Relaxed structures from a DFT study of the etch step (*Si)SiBr3 + HBr(g) → *SiH + SiBr4(g) (HBr breaking the last Si-Si back bond; once the site has reacted with 2 HBr) on Si(100)-(2×1), with one H on each dimer atom

They can include metastable forms, forms that only their symmetry keeps from distorting, and reference structures, such as a clean host or a free molecule. Many lattices were held, and may come from another functional. Learned potentials proposed many of the starting structures, and made any amorphous part.

A slab (2 Br, 24 H and 56 Si atoms), relaxed in r2SCAN+rVV10 with the first 32 atoms held:
82
Lattice="10.8715 0 0 0 10.8715 0 0 0 22.5" pbc="T T F"
H 0.806 0.806 6.005
H 6.239 0.804 6
H 1.912 1.912 6.005
H 7.35 1.914 6
H 3.524 3.524 6.005
H 8.957 3.522 6
H 4.63 4.63 6.005
H 10.068 4.632 6
H 0.804 6.239 6
H 6.242 6.242 6.005
H 7.348 7.348 6.005
H 1.914 7.35 6
H 3.522 8.957 6
H 8.959 8.959 6.005
H 4.632 10.068 6
H 10.066 10.066 6.005
Si 0 0 6.928
Si 5.436 0 6.928
Si 2.718 2.718 6.928
Si 8.154 2.718 6.928
Si 0 5.436 6.928
Si 5.436 5.436 6.928
Si 2.718 8.154 6.928
Si 8.154 8.154 6.928
Si 4.077 1.359 8.287
Si 9.513 1.359 8.287
Si 1.359 4.077 8.287
Si 6.795 4.077 8.287
Si 4.077 6.795 8.287
Si 9.513 6.795 8.287
Si 1.359 9.513 8.287
Si 6.795 9.513 8.287
Si 8.127 0.026 9.645
Si 0.005 2.734 9.641
Si 5.46 2.693 9.644
Si 8.162 5.421 9.635
Si 2.691 5.462 9.648
Si 0.02 8.133 9.642
Si 5.42 8.148 9.641
Si 2.733 10.863 9.634
Si 4.076 4.076 10.918
Si 9.509 9.513 10.916
Si 1.396 1.382 10.956
Si 9.534 4.097 11.024
Si 6.77 6.757 10.958
Si 4.057 9.493 11.024
Si 6.792 1.362 11.088
Si 1.353 6.801 11.088
Si 0.01 0.008 12.221
Si 8.144 8.142 12.224
Si 2.77 2.751 12.304
Si 5.399 5.383 12.305
Si 8.198 2.768 12.416
Si 5.386 10.828 12.416
Si 10.838 5.454 12.47
Si 2.699 8.188 12.469
Si 9.593 1.32 13.665
Si 4.023 1.371 13.742
Si 1.377 4.009 13.723
Si 6.781 4.129 13.741
Si 4.14 6.777 13.722
Si 9.42 6.895 13.744
Si 6.831 9.432 13.667
Si 1.257 9.604 13.742
H 6.87 1.281 14.547
Si 8.593 10.432 14.845
Si 5.843 2.31 14.892
Si 10.27 8.754 14.923
Si 2.2 0.508 14.966
Si 0.488 2.205 14.952
Si 2.753 5.399 15.013
Si 7.642 5.953 14.966
Si 5.944 7.664 14.951
H 8.226 10.8 16.244
H 0.087 2.591 16.335
H 5.56 8.064 16.336
H 2.561 0.13 16.363
H 5.855 2.297 16.373
H 8.019 5.592 16.364
Br 1.484 6.644 16.359
H 10.479 8.549 16.379
Br 3.92 4.249 16.538

A slab (3 Br, 25 H and 56 Si atoms), relaxed in r2SCAN+rVV10 with the first 32 atoms held:
84
Lattice="10.8715 0 0 0 10.8715 0 0 0 25" pbc="T T F"
H 0.806 0.806 6.005
H 6.239 0.804 6
H 1.912 1.912 6.005
H 7.35 1.914 6
H 3.524 3.524 6.005
H 8.957 3.522 6
H 4.63 4.63 6.005
H 10.068 4.632 6
H 0.804 6.239 6
H 6.242 6.242 6.005
H 7.348 7.348 6.005
H 1.914 7.35 6
H 3.522 8.957 6
H 8.959 8.959 6.005
H 4.632 10.068 6
H 10.066 10.066 6.005
Si 0 0 6.928
Si 5.436 0 6.928
Si 2.718 2.718 6.928
Si 8.154 2.718 6.928
Si 0 5.436 6.928
Si 5.436 5.436 6.928
Si 2.718 8.154 6.928
Si 8.154 8.154 6.928
Si 4.077 1.359 8.287
Si 9.513 1.359 8.287
Si 1.359 4.077 8.287
Si 6.795 4.077 8.287
Si 4.077 6.795 8.287
Si 9.513 6.795 8.287
Si 1.359 9.513 8.287
Si 6.795 9.513 8.287
Si 8.129 0.02 9.634
Si 5.441 2.694 9.643
Si 8.191 5.41 9.633
Si 2.685 5.453 9.647
Si 0.023 8.11 9.636
Si 5.415 8.173 9.634
Si 2.726 0.02 9.657
Si 0.004 2.738 9.652
Si 4.057 4.075 10.933
Si 6.815 6.792 10.895
Si 9.516 9.499 10.888
Si 1.391 1.424 11.006
Si 4.066 9.525 11.038
Si 6.786 1.358 11.062
Si 9.545 4.081 11.065
Si 1.338 6.766 11.094
Si 5.465 5.411 12.185
Si 8.156 8.152 12.218
Si 0.01 10.844 12.195
Si 8.183 2.715 12.414
Si 2.753 2.81 12.41
Si 2.701 8.17 12.412
Si 5.415 10.864 12.447
Si 10.841 5.43 12.55
Si 9.529 1.204 13.635
Si 4.164 6.75 13.571
Si 6.775 4.133 13.655
Si 6.829 9.414 13.68
Si 1.269 9.555 13.696
Si 4.032 1.394 13.773
Si 9.395 6.881 13.757
Si 1.296 3.974 13.935
H 3.352 5.716 14.261
Si 2.205 0.437 14.936
Si 0.4 2.022 14.93
Si 7.567 5.958 14.919
Si 5.874 7.644 14.886
Si 10.335 8.681 14.939
Si 8.599 10.343 14.901
Si 5.372 2.865 15.018
H 4.52 3.883 15.685
H 6.154 2.154 16.07
Si 1.647 4.846 16.165
H 2.537 0.03 16.331
H 10.81 2.241 16.324
H 7.787 5.599 16.345
H 5.494 8.047 16.268
H 10.695 8.361 16.347
H 8.241 10.769 16.285
Br 2.62 6.773 16.74
Br 10.429 5.133 16.887
Br 2.513 3.326 17.559

A slab (3 Br, 25 H and 56 Si atoms), relaxed in r2SCAN+rVV10 with the first 32 atoms held:
84
Lattice="10.8715 0 0 0 10.8715 0 0 0 27.5" pbc="T T F"
H 0.806 0.806 6.005
H 6.239 0.804 6
H 1.912 1.912 6.005
H 7.35 1.914 6
H 3.524 3.524 6.005
H 8.957 3.522 6
H 4.63 4.63 6.005
H 10.068 4.632 6
H 0.804 6.239 6
H 6.242 6.242 6.005
H 7.348 7.348 6.005
H 1.914 7.35 6
H 3.522 8.957 6
H 8.959 8.959 6.005
H 4.632 10.068 6
H 10.066 10.066 6.005
Si 0 0 6.928
Si 5.436 0 6.928
Si 2.718 2.718 6.928
Si 8.154 2.718 6.928
Si 0 5.436 6.928
Si 5.436 5.436 6.928
Si 2.718 8.154 6.928
Si 8.154 8.154 6.928
Si 4.077 1.359 8.287
Si 9.513 1.359 8.287
Si 1.359 4.077 8.287
Si 6.795 4.077 8.287
Si 4.077 6.795 8.287
Si 9.513 6.795 8.287
Si 1.359 9.513 8.287
Si 6.795 9.513 8.287
Si 8.13 0.019 9.634
Si 5.442 2.693 9.643
Si 8.193 5.408 9.631
Si 2.685 5.454 9.645
Si 0.024 8.108 9.635
Si 5.415 8.173 9.633
Si 2.726 0.019 9.658
Si 0.004 2.737 9.651
Si 4.057 4.074 10.93
Si 6.817 6.79 10.891
Si 9.517 9.5 10.886
Si 1.391 1.424 11.007
Si 4.065 9.523 11.039
Si 6.786 1.356 11.062
Si 9.545 4.078 11.063
Si 1.338 6.766 11.093
Si 5.467 5.41 12.18
Si 8.157 8.15 12.215
Si 0.01 10.843 12.196
Si 8.184 2.712 12.413
Si 2.755 2.811 12.41
Si 2.702 8.166 12.415
Si 5.415 10.86 12.447
Si 10.841 5.428 12.547
Si 9.529 1.202 13.637
Si 6.775 4.131 13.65
Si 4.168 6.746 13.57
Si 6.83 9.411 13.679
Si 1.269 9.553 13.697
Si 4.033 1.391 13.771
Si 9.396 6.878 13.754
Si 1.298 3.976 13.935
H 3.36 5.707 14.259
Si 2.207 0.435 14.935
Si 0.404 2.021 14.93
Si 7.568 5.953 14.914
Si 5.878 7.64 14.887
Si 10.332 8.678 14.939
Si 8.599 10.34 14.901
Si 5.376 2.861 15.015
H 4.528 3.874 15.689
H 6.163 2.147 16.061
Si 1.64 4.854 16.161
H 2.542 0.031 16.331
H 10.819 2.237 16.326
H 7.79 5.589 16.338
H 5.499 8.042 16.27
H 10.693 8.358 16.346
H 8.237 10.769 16.283
Br 2.595 6.795 16.719
Br 10.421 5.129 16.883
Br 2.522 3.348 17.557

A slab (4 Br, 26 H and 56 Si atoms), relaxed in r2SCAN+rVV10 with the first 32 atoms held:
86
Lattice="10.8715 0 0 0 10.8715 0 0 0 27.5" pbc="T T F"
H 0.806 0.806 6.005
H 6.239 0.804 6
H 1.912 1.912 6.005
H 7.35 1.914 6
H 3.524 3.524 6.005
H 8.957 3.522 6
H 4.63 4.63 6.005
H 10.068 4.632 6
H 0.804 6.239 6
H 6.242 6.242 6.005
H 7.348 7.348 6.005
H 1.914 7.35 6
H 3.522 8.957 6
H 8.959 8.959 6.005
H 4.632 10.068 6
H 10.066 10.066 6.005
Si 0 0 6.928
Si 5.436 0 6.928
Si 2.718 2.718 6.928
Si 8.154 2.718 6.928
Si 0 5.436 6.928
Si 5.436 5.436 6.928
Si 2.718 8.154 6.928
Si 8.154 8.154 6.928
Si 4.077 1.359 8.287
Si 9.513 1.359 8.287
Si 1.359 4.077 8.287
Si 6.795 4.077 8.287
Si 4.077 6.795 8.287
Si 9.513 6.795 8.287
Si 1.359 9.513 8.287
Si 6.795 9.513 8.287
Si 8.127 0.022 9.634
Si 5.441 2.694 9.644
Si 8.192 5.409 9.631
Si 2.685 5.454 9.645
Si 0.023 8.111 9.635
Si 5.415 8.173 9.634
Si 2.727 0.018 9.659
Si 0.005 2.736 9.651
Si 4.055 4.075 10.93
Si 6.815 6.791 10.893
Si 9.515 9.501 10.885
Si 1.39 1.422 11.007
Si 4.065 9.522 11.041
Si 6.784 1.357 11.065
Si 9.543 4.077 11.062
Si 1.339 6.766 11.092
Si 5.464 5.411 12.181
Si 8.154 8.155 12.213
Si 0.008 10.842 12.196
Si 8.182 2.715 12.415
Si 2.753 2.809 12.41
Si 2.701 8.165 12.418
Si 10.84 5.43 12.543
Si 5.413 10.862 12.451
Si 9.526 1.202 13.636
Si 4.168 6.744 13.575
Si 6.773 4.135 13.651
Si 9.396 6.882 13.744
Si 6.826 9.412 13.681
Si 1.269 9.553 13.697
Si 4.035 1.398 13.776
Si 1.29 3.972 13.929
H 3.361 5.706 14.267
Si 2.208 0.435 14.935
Si 0.401 2.016 14.93
Si 7.577 5.955 14.908
Si 5.881 7.635 14.891
Si 10.331 8.678 14.935
Si 8.598 10.34 14.901
Si 5.381 2.865 15.022
H 4.531 3.87 15.704
H 6.177 2.146 16.056
Si 1.624 4.831 16.16
H 2.539 0.03 16.331
H 10.815 2.235 16.325
H 7.819 5.593 16.324
H 5.5 8.031 16.276
H 10.692 8.349 16.34
H 8.239 10.77 16.284
Br 2.588 6.781 16.737
Br 10.415 5.12 16.89
Br 2.516 3.334 17.556
H 4.612 5.684 18.055
Br 5.813 5.33 18.743

A slab (4 Br, 26 H and 56 Si atoms), relaxed in r2SCAN+rVV10 with the first 32 atoms held:
86
Lattice="10.8715 0 0 0 10.8715 0 0 0 27.5" pbc="T T F"
H 0.806 0.806 6.005
H 6.239 0.804 6
H 1.912 1.912 6.005
H 7.35 1.914 6
H 3.524 3.524 6.005
H 8.957 3.522 6
H 4.63 4.63 6.005
H 10.068 4.632 6
H 0.804 6.239 6
H 6.242 6.242 6.005
H 7.348 7.348 6.005
H 1.914 7.35 6
H 3.522 8.957 6
H 8.959 8.959 6.005
H 4.632 10.068 6
H 10.066 10.066 6.005
Si 0 0 6.928
Si 5.436 0 6.928
Si 2.718 2.718 6.928
Si 8.154 2.718 6.928
Si 0 5.436 6.928
Si 5.436 5.436 6.928
Si 2.718 8.154 6.928
Si 8.154 8.154 6.928
Si 4.077 1.359 8.287
Si 9.513 1.359 8.287
Si 1.359 4.077 8.287
Si 6.795 4.077 8.287
Si 4.077 6.795 8.287
Si 9.513 6.795 8.287
Si 1.359 9.513 8.287
Si 6.795 9.513 8.287
Si 8.131 0.023 9.639
Si 5.455 2.7 9.645
Si 10.861 2.736 9.642
Si 8.159 5.421 9.642
Si 2.694 5.462 9.643
Si 0.031 8.124 9.639
Si 5.417 8.162 9.643
Si 2.735 10.862 9.64
Si 1.378 1.376 10.945
Si 4.074 4.085 10.922
Si 9.518 9.507 10.9
Si 9.51 4.081 11.045
Si 6.769 6.773 10.952
Si 4.073 9.512 11.048
Si 6.793 1.361 11.074
Si 1.367 6.795 11.089
Si 8.157 8.151 12.215
Si 0.005 10.863 12.22
Si 2.745 2.749 12.275
Si 5.398 5.411 12.298
Si 8.171 2.728 12.449
Si 5.429 10.85 12.448
Si 10.847 5.433 12.455
Si 2.727 8.182 12.471
Si 9.574 1.267 13.688
Si 4.022 1.401 13.711
Si 1.333 3.959 13.707
Si 6.755 4.134 13.728
Si 4.199 6.832 13.741
Si 9.439 6.874 13.708
Si 6.892 9.453 13.693
Si 1.281 9.589 13.723
H 2.152 4.734 14.67
H 3.418 6.042 14.727
Si 2.205 0.511 14.928
Si 0.462 2.166 14.926
Si 7.667 5.947 14.94
Si 6.011 7.692 14.945
Si 10.349 8.672 14.926
Si 8.656 10.375 14.913
Si 5.338 2.809 15.043
H 4.436 3.692 15.832
H 6.139 2 16.007
H 2.581 0.172 16.332
H 0.081 2.534 16.32
H 8.052 5.579 16.336
H 5.651 8.076 16.339
H 10.684 8.312 16.33
H 8.277 10.754 16.306
Br 0.632 5.46 17.482
Br 2.688 8.397 17.52
Br 4.09 5.239 18.418
Si 2.285 6.48 18.507
Br 1.726 6.835 20.597

A slab (4 Br, 26 H and 56 Si atoms), relaxed in r2SCAN+rVV10 with the first 32 atoms held:
86
Lattice="10.8715 0 0 0 10.8715 0 0 0 27.5" pbc="T T F"
H 0.806 0.806 6.005
H 6.239 0.804 6
H 1.912 1.912 6.005
H 7.35 1.914 6
H 3.524 3.524 6.005
H 8.957 3.522 6
H 4.63 4.63 6.005
H 10.068 4.632 6
H 0.804 6.239 6
H 6.242 6.242 6.005
H 7.348 7.348 6.005
H 1.914 7.35 6
H 3.522 8.957 6
H 8.959 8.959 6.005
H 4.632 10.068 6
H 10.066 10.066 6.005
Si 0 0 6.928
Si 5.436 0 6.928
Si 2.718 2.718 6.928
Si 8.154 2.718 6.928
Si 0 5.436 6.928
Si 5.436 5.436 6.928
Si 2.718 8.154 6.928
Si 8.154 8.154 6.928
Si 4.077 1.359 8.287
Si 9.513 1.359 8.287
Si 1.359 4.077 8.287
Si 6.795 4.077 8.287
Si 4.077 6.795 8.287
Si 9.513 6.795 8.287
Si 1.359 9.513 8.287
Si 6.795 9.513 8.287
Si 8.128 0.022 9.633
Si 5.441 2.694 9.644
Si 8.192 5.409 9.632
Si 2.686 5.453 9.645
Si 0.024 8.11 9.635
Si 5.415 8.172 9.634
Si 2.726 0.019 9.658
Si 0.004 2.737 9.651
Si 4.058 4.075 10.931
Si 6.815 6.79 10.895
Si 9.516 9.501 10.885
Si 1.391 1.425 11.007
Si 4.065 9.523 11.039
Si 6.785 1.357 11.063
Si 9.543 4.078 11.064
Si 1.34 6.766 11.092
Si 5.465 5.41 12.186
Si 8.156 8.155 12.214
Si 0.008 10.844 12.195
Si 8.182 2.714 12.416
Si 2.757 2.809 12.41
Si 2.703 8.167 12.416
Si 5.416 10.859 12.449
Si 10.842 5.43 12.544
Si 9.526 1.202 13.637
Si 4.169 6.747 13.576
Si 6.775 4.134 13.658
Si 9.397 6.882 13.746
Si 6.828 9.41 13.682
Si 1.269 9.553 13.694
Si 4.036 1.392 13.773
Si 1.295 3.972 13.93
H 3.354 5.712 14.262
Si 2.207 0.435 14.932
Si 0.402 2.018 14.927
Si 7.577 5.957 14.913
Si 5.88 7.638 14.895
Si 10.334 8.677 14.937
Si 8.6 10.339 14.903
Si 5.379 2.858 15.022
H 4.517 3.861 15.696
H 6.165 2.14 16.064
Si 1.634 4.85 16.159
H 2.539 0.033 16.33
H 10.818 2.239 16.323
H 7.824 5.597 16.328
H 5.501 8.04 16.278
H 10.7 8.351 16.342
H 8.24 10.768 16.285
Br 2.629 6.757 16.751
Br 10.426 5.129 16.896
Br 2.494 3.31 17.565
H 4.603 4.538 18.26
Br 5.869 5.027 18.714

A slab (4 Br, 26 H and 56 Si atoms), relaxed in r2SCAN+rVV10 with the first 32 atoms held:
86
Lattice="10.8715 0 0 0 10.8715 0 0 0 27.5" pbc="T T F"
H 0.806 0.806 6.005
H 6.239 0.804 6
H 1.912 1.912 6.005
H 7.35 1.914 6
H 3.524 3.524 6.005
H 8.957 3.522 6
H 4.63 4.63 6.005
H 10.068 4.632 6
H 0.804 6.239 6
H 6.242 6.242 6.005
H 7.348 7.348 6.005
H 1.914 7.35 6
H 3.522 8.957 6
H 8.959 8.959 6.005
H 4.632 10.068 6
H 10.066 10.066 6.005
Si 0 0 6.928
Si 5.436 0 6.928
Si 2.718 2.718 6.928
Si 8.154 2.718 6.928
Si 0 5.436 6.928
Si 5.436 5.436 6.928
Si 2.718 8.154 6.928
Si 8.154 8.154 6.928
Si 4.077 1.359 8.287
Si 9.513 1.359 8.287
Si 1.359 4.077 8.287
Si 6.795 4.077 8.287
Si 4.077 6.795 8.287
Si 9.513 6.795 8.287
Si 1.359 9.513 8.287
Si 6.795 9.513 8.287
Si 8.128 0.02 9.634
Si 5.441 2.693 9.643
Si 8.193 5.409 9.631
Si 2.684 5.454 9.645
Si 0.023 8.112 9.636
Si 5.415 8.172 9.634
Si 2.726 0.019 9.659
Si 0.006 2.736 9.651
Si 4.057 4.074 10.928
Si 6.817 6.79 10.894
Si 9.518 9.502 10.889
Si 1.393 1.425 11.01
Si 4.062 9.519 11.04
Si 6.785 1.356 11.062
Si 9.544 4.079 11.061
Si 1.337 6.767 11.093
Si 5.465 5.409 12.179
Si 8.157 8.153 12.216
Si 0.009 10.845 12.2
Si 8.186 2.713 12.411
Si 2.758 2.813 12.414
Si 2.698 8.165 12.421
Si 5.412 10.859 12.445
Si 10.839 5.432 12.544
Si 9.53 1.208 13.641
Si 6.775 4.13 13.647
Si 4.169 6.742 13.571
Si 6.828 9.416 13.678
Si 1.268 9.556 13.703
Si 4.035 1.391 13.774
Si 9.397 6.883 13.755
Si 1.294 3.981 13.931
H 3.377 5.697 14.27
Si 2.208 0.439 14.94
Si 0.407 2.027 14.934
Si 7.569 5.952 14.909
Si 5.881 7.638 14.881
Si 10.327 8.685 14.941
Si 8.595 10.347 14.903
Si 5.417 2.823 15.018
H 4.6 3.8 15.776
H 6.252 2.062 15.991
Si 1.626 4.88 16.152
H 2.541 0.042 16.337
H 10.827 2.25 16.33
H 7.784 5.587 16.334
H 5.503 8.032 16.266
H 8.229 10.77 16.286
H 10.68 8.366 16.351
Br 2.55 6.86 16.675
Br 10.413 5.144 16.887
Br 2.533 3.414 17.57
H 4.156 8.384 18.574
Br 4.462 9.761 18.764

A slab (4 Br, 26 H and 56 Si atoms), relaxed in r2SCAN+rVV10 with the first 32 atoms held:
86
Lattice="10.8715 0 0 0 10.8715 0 0 0 27.5" pbc="T T F"
H 0.806 0.806 6.005
H 6.239 0.804 6
H 1.912 1.912 6.005
H 7.35 1.914 6
H 3.524 3.524 6.005
H 8.957 3.522 6
H 4.63 4.63 6.005
H 10.068 4.632 6
H 0.804 6.239 6
H 6.242 6.242 6.005
H 7.348 7.348 6.005
H 1.914 7.35 6
H 3.522 8.957 6
H 8.959 8.959 6.005
H 4.632 10.068 6
H 10.066 10.066 6.005
Si 0 0 6.928
Si 5.436 0 6.928
Si 2.718 2.718 6.928
Si 8.154 2.718 6.928
Si 0 5.436 6.928
Si 5.436 5.436 6.928
Si 2.718 8.154 6.928
Si 8.154 8.154 6.928
Si 4.077 1.359 8.287
Si 9.513 1.359 8.287
Si 1.359 4.077 8.287
Si 6.795 4.077 8.287
Si 4.077 6.795 8.287
Si 9.513 6.795 8.287
Si 1.359 9.513 8.287
Si 6.795 9.513 8.287
Si 8.128 0.021 9.635
Si 5.442 2.694 9.643
Si 8.193 5.409 9.631
Si 2.685 5.454 9.645
Si 0.023 8.111 9.636
Si 5.415 8.172 9.634
Si 2.726 0.019 9.658
Si 0.004 2.737 9.651
Si 4.058 4.075 10.929
Si 6.817 6.79 10.893
Si 9.517 9.501 10.888
Si 1.39 1.425 11.007
Si 4.064 9.522 11.039
Si 6.785 1.358 11.063
Si 9.544 4.079 11.065
Si 1.338 6.768 11.093
Si 5.466 5.41 12.181
Si 8.156 8.152 12.215
Si 0.007 10.847 12.198
Si 8.183 2.716 12.416
Si 2.757 2.81 12.407
Si 2.7 8.168 12.416
Si 5.414 10.86 12.446
Si 10.841 5.433 12.547
Si 9.526 1.207 13.642
Si 4.17 6.747 13.57
Si 6.77 4.131 13.655
Si 6.83 9.415 13.677
Si 1.266 9.556 13.698
Si 4.034 1.393 13.77
Si 9.394 6.882 13.756
Si 1.3 3.977 13.928
H 3.367 5.702 14.257
Si 2.207 0.438 14.935
Si 0.406 2.026 14.927
Si 7.566 5.954 14.915
Si 5.878 7.643 14.886
Si 10.328 8.684 14.939
Si 8.595 10.344 14.906
Si 5.391 2.84 15.022
H 4.551 3.834 15.735
H 6.201 2.099 16.028
Si 1.664 4.862 16.151
H 2.54 0.038 16.332
H 10.828 2.251 16.323
H 7.785 5.586 16.339
H 5.498 8.044 16.269
H 10.691 8.364 16.346
H 8.231 10.767 16.287
Br 2.612 6.804 16.711
Br 10.433 5.188 16.862
Br 2.498 3.364 17.577
H 9.351 3.175 17.95
Br 8.422 2.282 18.571
